Relaxed structures: Fm-3m LiI(110) on Aea2 Si2CN4(100)

4 cells of LiI(110) on 3 of Si2CN4(100), with [1-12] along [011]; the film is strained by +1.1% and −0.8% in the plane and +0.1% along its normal. The learned potential PET-MAD placed the film on the substrate, for up to three pairs of terminations. DFT then relaxed up to 6 Å on each side of the interface, with the rest of the substrate held and the rest of the film rigid, and the same atoms of each slab alone.

The strained slab of Fm-3m LiI(110) alone (36 I and 36 Li atoms), relaxed in r2SCAN+rVV10:
72
Lattice="-2.4176 6.9684 0 -12.0878 -6.9684 0 0 0 30.24" pbc="T T F"
I -8.668 -3.634 6.67
I -13.503 -0.149 6.67
I -6.251 -0.149 6.67
I -3.833 3.335 6.67
Li -11.089 -1.887 7.102
Li -3.836 -1.887 7.102
Li -8.671 1.597 7.102
Li -1.419 1.597 7.102
Li -9.879 -5.37 8.592
Li -7.462 -1.886 8.592
Li -5.044 1.598 8.592
Li -2.627 5.082 8.592
I -12.296 -3.632 8.878
I -9.879 -0.147 8.878
I -2.626 -0.147 8.878
I -7.461 3.337 8.878
I -8.671 -3.633 10.921
I -13.506 -0.149 10.921
I -6.254 -0.149 10.921
I -3.836 3.336 10.921
Li -11.087 -1.886 11.005
Li -3.834 -1.886 11.005
Li -8.67 1.599 11.005
Li -1.417 1.599 11.005
Li -9.881 -5.373 13.005
I -12.299 -3.631 13.005
Li -7.464 -1.889 13.005
I -9.881 -0.147 13.005
I -2.629 -0.147 13.005
Li -5.046 1.595 13.005
I -7.464 3.337 13.005
Li -2.629 5.079 13.005
I -8.672 -3.631 15.118
Li -11.09 -1.889 15.118
Li -3.837 -1.889 15.118
I -13.508 -0.147 15.118
I -6.255 -0.147 15.118
Li -8.672 1.595 15.118
Li -1.42 1.595 15.118
I -3.837 3.337 15.118
Li -9.881 -5.373 17.231
I -12.299 -3.631 17.231
Li -7.464 -1.889 17.231
I -9.881 -0.147 17.231
I -2.629 -0.147 17.231
Li -5.046 1.595 17.231
I -7.464 3.337 17.231
Li -2.629 5.079 17.231
Li -11.088 -1.881 19.222
Li -3.836 -1.881 19.222
Li -8.671 1.603 19.222
Li -1.418 1.603 19.222
I -8.672 -3.634 19.312
I -13.507 -0.15 19.312
I -6.255 -0.15 19.312
I -3.837 3.335 19.312
I -12.291 -3.629 21.366
I -9.873 -0.145 21.366
I -2.62 -0.145 21.366
I -7.456 3.34 21.366
Li -9.871 -5.362 21.658
Li -7.454 -1.878 21.658
Li -5.036 1.607 21.658
Li -2.619 5.091 21.658
Li -11.09 -1.879 23.135
Li -3.837 -1.88 23.135
Li -8.672 1.605 23.135
Li -1.42 1.605 23.135
I -8.667 -3.623 23.57
I -13.502 -0.139 23.57
I -6.249 -0.139 23.57
I -3.832 3.345 23.57
